Relaxed point defects in Zn4SeTe3 (I-42m)

Each is one defect in a periodic cell, named by the atoms that it adds and removes. Nearby atoms may have rearranged, and its site needn't be the most stable one. Unless it was free, the lattice is the bulk crystal's, which may come from another functional.

Te in place of one Zn atom (Se6Te19Zn23, charge +1, atomic moments summing to 0.6 μB), relaxed in r2SCAN+rVV10:
48
Lattice="2.9868 -8.9603 -5.9641 2.9868 8.9603 -5.9641 8.9603 -2.9868 5.9641" pbc="T T T"
Te 5.979 -2.965 -8.959
Te 9.217 -0.097 -8.751
Te 5.88 3.243 -8.769
Zn 4.429 -4.385 -7.386
Zn 7.548 -1.612 -7.364
Zn 4.374 1.591 -7.345
Te 6.039 -5.911 -5.96
Se 3.026 -2.93 -5.987
Te 6.003 0.023 -5.998
Te 5.92 6.012 -5.957
Se 8.991 -2.996 -5.946
Zn 13.407 -4.514 -4.564
Zn 7.589 -4.386 -4.489
Zn 10.399 -1.561 -4.523
Zn 4.44 -1.525 -4.532
Zn 7.54 1.566 -4.527
Zn 4.387 4.406 -4.518
Te 4.022 -7.93 -4.23
Te 11.923 2.937 -3.052
Te 9.008 -5.959 -2.971
Te 11.996 -2.957 -3.003
Te 6.002 -2.949 -2.989
Te 3.008 0.024 -2.995
Te 8.977 0.001 -3.007
Te 5.957 2.985 -3
Te 8.902 5.941 -3.05
Zn 10.451 -10.507 -1.587
Zn 1.456 -1.495 -1.596
Zn 10.559 -4.499 -1.453
Zn 7.426 -1.395 -1.445
Zn 4.56 1.428 -1.426
Zn 10.521 1.409 -1.446
Zn 7.373 4.54 -1.448
Zn 7.52 -7.282 -1.326
Zn 4.664 -4.424 -1.333
Se 11.667 5.682 -0.341
Te 9.026 -8.99 0.007
Se 5.983 -5.957 0.025
Te 8.978 -2.964 -0.014
Se 5.984 0.002 -0.018
Se 11.916 0.015 0.022
Te 8.891 2.918 -0.043
Zn 10.538 -7.324 1.323
Zn 4.582 -1.438 1.336
Zn 7.421 -4.521 1.415
Zn 10.514 -1.414 1.447
Zn 7.381 1.387 1.451
Te 8.983 0.02 2.992

Zn in place of one Se atom (Se5Te18Zn25, charge +2), loosely relaxed in r2SCAN+rVV10:
48
Lattice="2.9868 -8.9603 -5.9641 2.9868 8.9603 -5.9641 8.9603 -2.9868 5.9641" pbc="T T T"
Te 6.006 -3 -8.943
Te 8.994 -0.05 -8.921
Te 5.913 3.01 -8.92
Zn 4.384 -4.368 -7.381
Zn 7.516 -1.55 -7.363
Zn 4.406 1.529 -7.371
Te 6.001 -5.94 -6.011
Se 8.945 -2.987 -5.97
Te 5.972 0.002 -5.954
Se 8.954 2.969 -5.983
Te 11.951 -0.008 -5.92
Te 5.964 5.943 -5.917
Zn 7.544 -4.387 -4.516
Zn 4.415 -1.564 -4.534
Zn 10.33 -1.576 -4.538
Zn 7.545 1.566 -4.537
Zn 4.376 4.346 -4.528
Zn 13.253 -4.646 -4.309
Zn 4.747 -7.196 -4.196
Te 8.948 -5.982 -2.991
Te 5.951 -2.995 -2.986
Te 11.904 -2.949 -2.976
Te 2.997 0.036 -3
Te 8.945 -0.011 -2.998
Te 11.893 2.939 -3.022
Te 5.97 2.969 -2.996
Te 8.912 5.91 -3.026
Zn 10.298 -10.322 -1.677
Zn 1.654 -1.676 -1.684
Zn 7.379 -1.424 -1.468
Zn 7.412 -7.395 -1.429
Zn 4.562 -4.562 -1.436
Zn 10.488 -4.549 -1.442
Zn 10.533 1.343 -1.447
Zn 4.579 1.408 -1.434
Zn 7.329 4.55 -1.437
Zn 11.447 5.458 -0.499
Te 8.929 2.94 -0.063
Se 11.94 -5.937 -0.014
Te 8.934 -2.984 -0.026
Se 5.98 -0.007 -0.014
Se 11.937 -0.033 -0.003
Zn 10.561 -7.373 1.385
Zn 7.394 -4.556 1.378
Zn 10.498 -1.451 1.391
Zn 4.562 -1.396 1.385
Zn 7.361 1.403 1.447
Te 9 0.014 2.964

Zn in place of one Se atom (Se5Te18Zn25, charge -2), relaxed in r2SCAN+rVV10:
48
Lattice="2.9868 -8.9603 -5.9641 2.9868 8.9603 -5.9641 8.9603 -2.9868 5.9641" pbc="T T T"
Zn 5.99 -0.013 -11.533
Te 5.891 -2.988 -8.912
Te 9.058 0.007 -8.824
Zn 4.444 -4.472 -7.353
Zn 7.55 -1.605 -7.436
Zn 4.425 1.578 -7.424
Te 5.996 -0.015 -5.982
Te 6.092 -5.93 -5.9
Se 2.999 -3.033 -5.921
Se 9.012 -2.955 -5.94
Zn 4.552 -7.602 -4.553
Zn 13.37 -4.348 -4.571
Zn 4.368 4.54 -4.573
Zn 7.623 -4.377 -4.489
Zn 4.445 -1.586 -4.549
Zn 10.495 -1.542 -4.531
Zn 7.535 1.585 -4.547
Te 3.043 0.063 -3.087
Te 5.951 3.052 -3.056
Te 8.878 5.945 -3.087
Te 5.979 -2.996 -2.952
Te 8.98 0.012 -3.019
Te 3.09 -5.987 -2.922
Te 8.967 -6.002 -2.904
Te 11.858 -3.016 -2.849
Zn 0.961 -0.841 -1.741
Zn 7.4 -1.393 -1.45
Zn 4.558 1.482 -1.472
Zn 10.498 1.494 -1.462
Zn 7.392 4.554 -1.44
Zn 7.554 -7.533 -1.288
Zn 10.482 -4.566 -1.316
Zn 4.432 -4.434 -1.343
Te 9.239 -9.201 -0.054
Se 5.956 -6.005 -0.056
Te 2.735 -2.746 -0.128
Se 11.957 0.065 -0.063
Se 5.914 -0.013 -0.03
Te 8.851 2.929 0.02
Te 8.899 -2.958 0.052
Zn 7.315 -4.627 1.417
Zn 4.423 -1.424 1.372
Zn 10.552 -1.324 1.384
Zn 7.323 1.374 1.44
Zn 10.561 -7.513 1.467
Te 8.968 -5.994 2.904
Te 8.954 -0.007 2.974
Zn 7.989 -2.179 4.248

Zn in place of one Se atom (Se5Te18Zn25, charge -4), relaxed in r2SCAN+rVV10:
48
Lattice="2.9868 -8.9603 -5.9641 2.9868 8.9603 -5.9641 8.9603 -2.9868 5.9641" pbc="T T T"
Te 5.997 -3.033 -8.827
Zn 4.463 -4.52 -7.35
Zn 7.676 -1.568 -7.434
Zn 4.417 1.663 -7.428
Se 2.984 -3.052 -5.951
Te 6.014 0.001 -6.004
Se 8.955 2.981 -5.96
Te 5.979 5.872 -6.05
Te 5.922 -6.103 -5.868
Se 9.041 -2.973 -5.933
Zn 3.63 -8.266 -5.356
Zn 7.536 -4.457 -4.647
Zn 4.437 -1.58 -4.592
Zn 10.452 -1.548 -4.479
Zn 7.537 1.566 -4.525
Zn 4.401 4.456 -4.517
Zn 14.035 -3.918 -4.269
Te 5.833 -8.89 -3.093
Te 3.053 -6.121 -3.103
Te 3.038 -0.007 -3.071
Te 8.927 -6.001 -2.983
Te 5.977 -3.035 -3.019
Te 6.015 3.036 -2.971
Te 11.906 -3.006 -2.86
Te 8.969 0.021 -2.941
Zn 7.297 -7.482 -1.489
Zn 4.482 -4.671 -1.508
Zn 4.511 1.484 -1.471
Zn 7.536 4.612 -1.452
Zn 10.485 -4.605 -1.385
Zn 7.345 -1.423 -1.449
Zn 10.526 1.568 -1.427
Zn 10.916 -10.42 -1.079
Zn 1.575 -0.993 -1.016
Zn 11.144 5.136 -0.705
Te 8.899 -8.938 -0.038
Te 8.909 -2.99 0.019
Se 5.866 -0.046 -0.04
Se 11.928 0.044 0.007
Te 8.976 3.057 0.102
Zn 7.33 1.429 1.296
Zn 10.511 -1.399 1.444
Zn 10.471 -7.488 1.507
Zn 7.341 -4.57 1.527
Zn 4.392 -1.483 1.456
Te 8.929 0.069 2.907
Te 9.044 -5.916 2.987
Te 6.007 -2.843 2.962

Zn in place of one Se atom (Se5Te18Zn25, charge -1, atomic moments summing to 0.5 μB), relaxed in r2SCAN+rVV10:
48
Lattice="2.9868 -8.9603 -5.9641 2.9868 8.9603 -5.9641 8.9603 -2.9868 5.9641" pbc="T T T"
Zn 5.994 -0.002 -11.592
Te 5.999 3.036 -8.854
Te 5.959 -3.049 -8.847
Te 9.044 -0.023 -8.822
Zn 7.552 -1.601 -7.374
Zn 4.413 1.576 -7.4
Zn 4.412 -4.488 -7.327
Te 5.983 -0.006 -5.963
Se 3.016 3.06 -6.011
Te 5.989 -6.016 -5.877
Se 2.991 -3.021 -5.936
Se 8.99 -2.996 -5.92
Zn 10.472 -1.538 -4.557
Zn 4.421 4.527 -4.573
Zn 7.561 -4.422 -4.495
Zn 4.421 -1.579 -4.541
Zn 7.543 1.577 -4.532
Zn 13.49 -4.409 -4.367
Zn 4.441 -7.564 -4.343
Te 3.007 0.053 -3.071
Te 5.967 -2.991 -2.962
Te 8.996 0.012 -3.012
Te 5.964 3.034 -3.022
Te 8.972 -5.998 -2.931
Te 11.879 -2.989 -2.877
Zn 0.916 -0.933 -1.811
Zn 7.411 -1.4 -1.469
Zn 4.532 1.464 -1.46
Zn 10.52 1.485 -1.457
Zn 7.406 4.567 -1.439
Zn 7.548 -7.515 -1.321
Zn 10.491 -4.56 -1.345
Zn 4.448 -4.419 -1.343
Te 9.223 -9.215 -0.096
Se 5.938 -6.013 -0.076
Te 2.741 -2.731 -0.13
Te 8.918 -2.962 0.032
Se 5.955 0.014 -0.04
Te 8.965 3.018 0.026
Zn 4.45 -1.399 1.348
Zn 10.538 -7.507 1.398
Zn 7.303 -4.62 1.378
Zn 10.569 -1.329 1.368
Zn 7.374 1.433 1.404
Te 8.938 -6.018 2.851
Te 5.897 -3.007 2.858
Te 8.975 0.019 2.93
Zn 8.013 -2.117 4.156

Zn in place of one Se atom (Se5Te18Zn25, charge -3, atomic moments summing to 0.5 μB), loosely relaxed in r2SCAN+rVV10:
48
Lattice="2.9868 -8.9603 -5.9641 2.9868 8.9603 -5.9641 8.9603 -2.9868 5.9641" pbc="T T T"
Te 8.897 -0.026 -8.981
Te 5.977 -3.083 -8.809
Zn 7.629 -1.628 -7.398
Zn 4.419 1.634 -7.422
Zn 4.447 -4.556 -7.303
Te 6.015 -0.012 -5.994
Se 8.944 2.961 -5.987
Se 9.028 -2.997 -5.917
Te 5.931 -6.125 -5.844
Zn 3.848 -8.471 -4.804
Zn 7.531 -4.472 -4.614
Zn 4.439 -1.609 -4.59
Zn 10.434 -1.541 -4.492
Zn 7.537 1.562 -4.522
Zn 4.406 4.473 -4.543
Zn 13.836 -4.115 -4.271
Te 3.027 -6.144 -3.141
Te 3.081 0.047 -3.113
Te 8.938 -6.017 -2.981
Te 5.978 -3.036 -3.014
Te 6.021 3.06 -2.995
Te 11.879 -3.001 -2.854
Te 8.984 0.037 -2.944
Zn 10.53 -10.556 -1.529
Zn 7.346 -7.466 -1.452
Zn 4.489 -4.681 -1.54
Zn 7.362 -1.42 -1.467
Zn 4.539 1.524 -1.487
Zn 10.473 -4.609 -1.376
Zn 10.548 1.58 -1.439
Zn 7.513 4.612 -1.444
Zn 1.774 -0.656 -0.924
Zn 11.356 5.42 -0.555
Te 2.909 -3.071 -0.203
Se 5.898 -0.01 -0.064
Te 8.953 -8.958 -0.027
Se 11.934 -6.039 0.022
Te 8.908 -2.987 0.014
Se 11.935 0.045 -0.015
Te 9.016 3.098 0.096
Zn 4.354 -1.475 1.284
Zn 7.372 1.45 1.308
Zn 10.505 -1.386 1.415
Zn 10.448 -7.416 1.545
Zn 7.358 -4.61 1.484
Te 5.865 -2.91 2.802
Te 8.928 0.052 2.917
Te 9.037 -5.813 3.058

Zn in place of one Te atom (Se6Te17Zn25, charge -2), relaxed in r2SCAN+rVV10:
48
Lattice="2.9868 -8.9603 -5.9641 2.9868 8.9603 -5.9641 8.9603 -2.9868 5.9641" pbc="T T T"
Se 5.98 -0.018 -11.903
Te 8.915 -0.087 -8.863
Te 6.06 -2.92 -8.817
Te 5.919 2.887 -8.818
Zn 4.418 -4.416 -7.448
Zn 7.54 -1.556 -6.893
Zn 4.479 1.512 -6.77
Te 5.942 -6.022 -5.971
Zn 6.071 -0.016 -5.962
Se 9.085 -3.136 -5.869
Te 11.894 -0.054 -5.914
Zn 4.392 -1.442 -5.12
Zn 7.465 1.639 -5.061
Zn 7.482 -4.424 -4.512
Zn 4.4 -7.559 -4.438
Zn 13.538 -4.4 -4.423
Zn 10.382 -1.634 -4.39
Zn 4.404 4.464 -4.442
Te 5.882 -2.863 -3.172
Te 3.019 -0.058 -3.089
Te 8.88 0.098 -3.115
Te 6.027 2.94 -3.055
Te 8.946 -6.005 -3.014
Te 12.061 -2.912 -2.833
Zn 4.586 -4.483 -1.585
Zn 7.381 -1.401 -1.574
Zn 7.396 -7.435 -1.462
Zn 10.539 -4.563 -1.509
Zn 1.461 -1.392 -1.456
Zn 4.531 1.424 -1.523
Zn 10.456 1.415 -1.496
Zn 7.414 4.47 -1.468
Zn 10.505 -10.543 -1.383
Se 11.82 -6.111 -0.064
Se 6.103 -5.811 -0.122
Te 8.982 -2.933 -0.09
Se 5.968 -0.004 -0.051
Te 3.008 -2.99 -0.017
Te 9.007 3 0.04
Se 11.853 0.137 0.09
Zn 7.469 -4.479 1.411
Zn 4.53 -1.378 1.436
Zn 7.391 1.411 1.39
Zn 10.525 -7.509 1.504
Zn 10.517 -1.416 1.451
Te 8.971 -5.967 2.975
Te 5.978 -2.986 2.973
Te 8.917 -0.027 2.986

Zn in place of one Te atom (Se6Te17Zn25, charge -4), relaxed in r2SCAN+rVV10:
48
Lattice="2.9868 -8.9603 -5.9641 2.9868 8.9603 -5.9641 8.9603 -2.9868 5.9641" pbc="T T T"
Te 8.962 -0.056 -8.984
Te 6.049 -2.943 -8.919
Zn 4.424 -4.332 -7.423
Zn 7.483 -1.393 -7.058
Zn 4.576 1.556 -7.083
Zn 5.81 -0.125 -6.177
Te 5.949 -5.987 -5.978
Se 8.963 -3.081 -5.966
Te 11.872 -0.041 -5.956
Te 5.988 5.938 -5.962
Se 14.877 -2.987 -5.935
Zn 7.245 1.251 -4.999
Zn 4.577 -1.407 -4.736
Zn 4.377 -7.529 -4.48
Zn 7.495 -4.4 -4.519
Zn 10.276 -1.642 -4.478
Zn 4.372 4.377 -4.465
Zn 13.475 -4.413 -4.439
Te 8.9 0.071 -3.055
Te 6.042 2.918 -3.061
Te 8.971 -5.97 -2.995
Te 2.944 -5.94 -2.992
Te 5.936 -2.989 -2.973
Te 11.978 -2.874 -2.968
Te 11.942 2.965 -2.979
Te 8.947 5.94 -3.012
Te 2.976 -0.059 -2.949
Zn 7.372 -7.41 -1.485
Zn 10.598 -4.509 -1.498
Zn 7.458 -1.428 -1.521
Zn 10.472 1.352 -1.455
Zn 4.561 1.46 -1.506
Zn 7.328 4.481 -1.458
Zn 10.471 -10.534 -1.428
Zn 4.62 -4.613 -1.438
Zn 1.405 -1.421 -1.395
Se 6.027 0.011 -0.06
Se 6.023 -6.014 0.008
Se 11.895 -5.981 -0.031
Te 9.006 -2.963 -0.015
Se 11.888 0.049 0.031
Te 8.978 3 0.004
Zn 10.525 -7.408 1.366
Zn 7.425 -4.568 1.383
Zn 4.575 -1.38 1.378
Zn 7.405 1.427 1.416
Zn 10.578 -1.428 1.47
Te 8.952 -0.006 2.999

Zn in place of one Te atom (Se6Te17Zn25, charge +1, atomic moments summing to 0.5 μB), relaxed in r2SCAN+rVV10:
48
Lattice="2.9868 -8.9603 -5.9641 2.9868 8.9603 -5.9641 8.9603 -2.9868 5.9641" pbc="T T T"
Zn 5.725 2.754 -9.081
Te 5.979 -2.958 -8.952
Zn 4.424 -4.402 -7.455
Zn 7.536 -1.545 -7.404
Zn 4.43 1.67 -7.287
Te 5.996 -5.951 -6.032
Se 3.02 -2.982 -6.009
Se 8.954 -2.97 -5.977
Te 11.924 -0.06 -6.007
Te 5.968 -0.005 -5.953
Se 8.993 2.9 -5.93
Te 5.917 5.941 -5.938
Zn 4.34 -7.428 -4.692
Zn 7.554 -4.426 -4.569
Zn 13.511 -4.399 -4.531
Zn 4.379 -1.555 -4.527
Zn 10.363 -1.589 -4.503
Zn 7.518 1.518 -4.489
Zn 4.365 4.368 -4.471
Te 5.859 -8.859 -3.025
Te 8.986 -5.947 -3.003
Te 5.93 -3.05 -3.019
Te 12.015 -2.916 -2.967
Te 2.977 -0.005 -2.986
Te 8.936 -0.048 -2.955
Te 12.033 2.847 -2.994
Te 5.977 2.976 -2.973
Te 8.942 5.944 -3.026
Zn 10.521 -10.571 -1.484
Zn 7.415 -7.396 -1.509
Zn 10.552 -4.508 -1.461
Zn 1.432 -1.451 -1.486
Zn 4.571 1.388 -1.452
Zn 7.354 -1.467 -1.425
Zn 10.497 1.388 -1.422
Zn 7.389 4.56 -1.435
Zn 4.778 -4.371 -1.145
Te 8.948 -3.018 0.002
Se 5.955 -0.023 0.01
Te 8.965 3 -0.009
Se 11.885 0.005 0.063
Zn 10.537 -7.416 1.236
Zn 4.498 -1.393 1.449
Zn 7.394 1.421 1.414
Zn 7.447 -4.614 1.462
Zn 10.475 -1.439 1.461
Te 8.932 0.003 2.982
Se 8.952 -3.019 5.911

Zn in place of one Te atom (Se6Te17Zn25, charge -3, atomic moments summing to 0.5 μB), relaxed in r2SCAN+rVV10:
48
Lattice="2.9868 -8.9603 -5.9641 2.9868 8.9603 -5.9641 8.9603 -2.9868 5.9641" pbc="T T T"
Te 6.043 -2.938 -8.862
Te 8.928 -0.089 -8.905
Te 5.921 2.937 -8.862
Zn 4.42 -4.402 -7.443
Zn 7.487 -1.527 -6.968
Zn 4.528 1.483 -6.859
Te 5.938 -6.021 -5.972
Zn 6.062 -0.018 -5.977
Se 9.045 -3.116 -5.903
Se 14.912 -2.999 -5.928
Te 11.897 -0.044 -5.925
Zn 4.439 -1.392 -5.035
Zn 7.413 1.576 -4.98
Zn 7.476 -4.414 -4.523
Zn 4.388 -7.551 -4.438
Zn 13.506 -4.402 -4.421
Zn 10.349 -1.632 -4.426
Zn 4.4 4.444 -4.449
Te 5.887 -2.906 -3.116
Te 8.906 0.095 -3.079
Te 8.941 -5.998 -3.01
Te 2.994 -0.06 -3.037
Te 6.028 2.96 -3.026
Te 12.026 -2.897 -2.884
Zn 7.394 -1.407 -1.578
Zn 7.381 -7.444 -1.465
Zn 4.614 -4.528 -1.537
Zn 10.552 -4.546 -1.516
Zn 4.535 1.43 -1.522
Zn 10.488 1.384 -1.472
Zn 10.492 -10.541 -1.393
Zn 1.439 -1.392 -1.427
Zn 7.401 4.481 -1.443
Se 11.852 -6.06 -0.067
Se 6.093 -5.874 -0.063
Te 8.993 -2.927 -0.078
Se 5.993 0.005 -0.06
Te 3.013 -2.999 -0.01
Te 9.011 2.994 0.029
Se 11.885 0.099 0.078
Zn 7.474 -4.49 1.406
Zn 4.549 -1.365 1.417
Zn 7.395 1.422 1.397
Zn 10.55 -7.464 1.461
Zn 10.542 -1.415 1.459
Te 8.973 -5.971 2.98
Te 5.974 -2.996 2.969
Te 8.921 -0.023 2.987

One interstitial Zn atom (Se16Te48Zn65, charge +2), relaxed in r2SCAN+rVV10:
129
Lattice="0 -11.947 -11.9281 -11.947 0 -11.9281 11.947 0 -11.9281" pbc="T T T"
Zn -1.567 -10.365 -31.27
Te -0.023 -11.939 -29.805
Zn -4.41 -10.379 -28.381
Zn 1.579 -10.372 -28.376
Zn -1.566 -7.539 -28.427
Te -0.03 -8.969 -26.851
Te -2.993 -11.943 -26.84
Zn 1.543 -7.514 -25.408
Zn -1.407 -4.563 -25.442
Zn -1.414 -10.56 -25.29
Zn -7.388 -10.529 -25.296
Zn 4.542 -10.512 -25.307
Zn -4.567 -7.396 -25.306
Te -3.01 -8.983 -23.885
Se -0.002 -5.968 -23.851
Se 5.95 -11.921 -23.839
Te 2.992 -8.965 -23.825
Zn -4.55 -10.555 -22.411
Zn 1.406 -10.554 -22.419
Zn -10.532 -10.499 -22.416
Zn 7.394 -10.491 -22.428
Zn -1.443 -7.528 -22.416
Zn -7.422 -7.386 -22.42
Zn 4.581 -7.377 -22.422
Zn -4.661 -4.55 -22.417
Zn -1.452 -4.524 -22.384
Zn 1.558 -4.53 -22.416
Zn -1.427 -1.31 -22.422
Te -8.951 -11.935 -20.891
Te 2.984 -11.944 -20.873
Te 8.934 -11.932 -20.872
Te -5.98 -8.964 -20.897
Te 0.014 -8.977 -20.855
Te 5.972 -8.953 -20.875
Te 3.011 -5.981 -20.855
Te -3.037 -5.997 -20.843
Te 0.025 -2.932 -20.846
Zn -7.534 -10.375 -19.316
Zn -1.563 -10.41 -19.322
Zn 4.407 -10.376 -19.335
Zn -10.38 -7.539 -19.337
Zn 1.583 -7.549 -19.319
Zn 7.55 -7.535 -19.337
Zn -7.553 -4.406 -19.344
Zn 4.442 -4.4 -19.32
Zn -4.424 -1.547 -19.316
Zn -4.539 -7.679 -19.175
Zn -1.567 -4.401 -19.226
Zn 1.706 -1.433 -19.175
Te 5.966 -11.94 -17.889
Se -8.96 -8.954 -17.894
Se -2.968 -8.983 -17.87
Se 2.991 -8.962 -17.89
Se 8.955 -8.968 -17.903
Te -5.98 -5.952 -17.877
Te 0.01 -5.982 -17.883
Te 5.975 -5.983 -17.89
Se -3.004 -2.968 -17.883
Se 3.01 -3.003 -17.869
Zn -10.38 -4.406 -16.5
Zn 7.544 -4.402 -16.494
Zn -4.418 -10.392 -16.439
Zn 1.57 -10.375 -16.446
Zn -7.546 -7.549 -16.442
Zn -1.571 -7.536 -16.428
Zn 4.403 -7.542 -16.446
Zn -4.401 -4.402 -16.428
Zn 1.564 -4.403 -16.429
Zn -7.541 -1.565 -16.449
Zn -1.572 -1.571 -16.428
Zn 4.42 -1.552 -16.441
Te 2.99 -11.944 -14.912
Te -5.968 -8.951 -14.906
Te 0.007 -8.955 -14.911
Te 5.973 -8.962 -14.913
Te -2.983 -5.966 -14.909
Te 2.984 -5.977 -14.911
Te 8.94 -5.995 -14.946
Te -8.948 -5.937 -14.919
Te -5.972 -2.98 -14.911
Te -0.003 -2.988 -14.91
Te 5.974 -3.016 -14.91
Te 2.98 0 -14.908
Zn 7.242 -1.267 -13.497
Zn -1.417 -10.49 -13.352
Zn -4.543 -7.385 -13.367
Zn 1.418 -7.385 -13.357
Zn -7.357 -4.552 -13.358
Zn 4.519 -4.552 -13.354
Zn -1.417 -4.55 -13.357
Zn -10.519 -1.402 -13.373
Zn -4.541 -1.425 -13.36
Zn 1.417 -1.424 -13.37
Te -8.936 -2.96 -11.953
Te 8.95 -2.977 -11.975
Se 0.013 -11.928 -11.942
Te 2.99 -8.964 -11.933
Te -2.986 -8.946 -11.928
Se -5.957 -5.968 -11.928
Se -0.001 -5.97 -11.929
Se 5.958 -5.982 -11.944
Te -2.984 -2.987 -11.929
Te 2.972 -2.988 -11.928
Se -5.968 0.001 -11.934
Se -0.001 -0.014 -11.929
Zn -1.419 -7.379 -10.486
Zn 1.405 -4.554 -10.484
Zn -4.54 -4.547 -10.486
Zn -7.366 -1.413 -10.483
Zn -1.423 -1.432 -10.488
Zn 4.517 -1.42 -10.502
Te -0.005 -8.954 -8.948
Te -2.985 -5.97 -8.949
Te 2.983 -5.969 -8.948
Te -5.968 -2.986 -8.949
Te -0.001 -2.985 -8.948
Te 5.96 -2.958 -8.944
Te -2.979 -0.003 -8.948
Zn -1.564 -4.407 -7.416
Zn -4.402 -1.567 -7.412
Zn 1.566 -1.573 -7.409
Te 0.001 -5.973 -5.981
Se -2.983 -2.985 -5.983
Se 2.999 -2.981 -5.975
Te -5.966 -0.004 -5.969
Te 0.012 -0.001 -5.961
Zn -1.567 -1.571 -4.561
Te 0.029 -2.964 -3.014
Te -2.954 0.001 -2.98
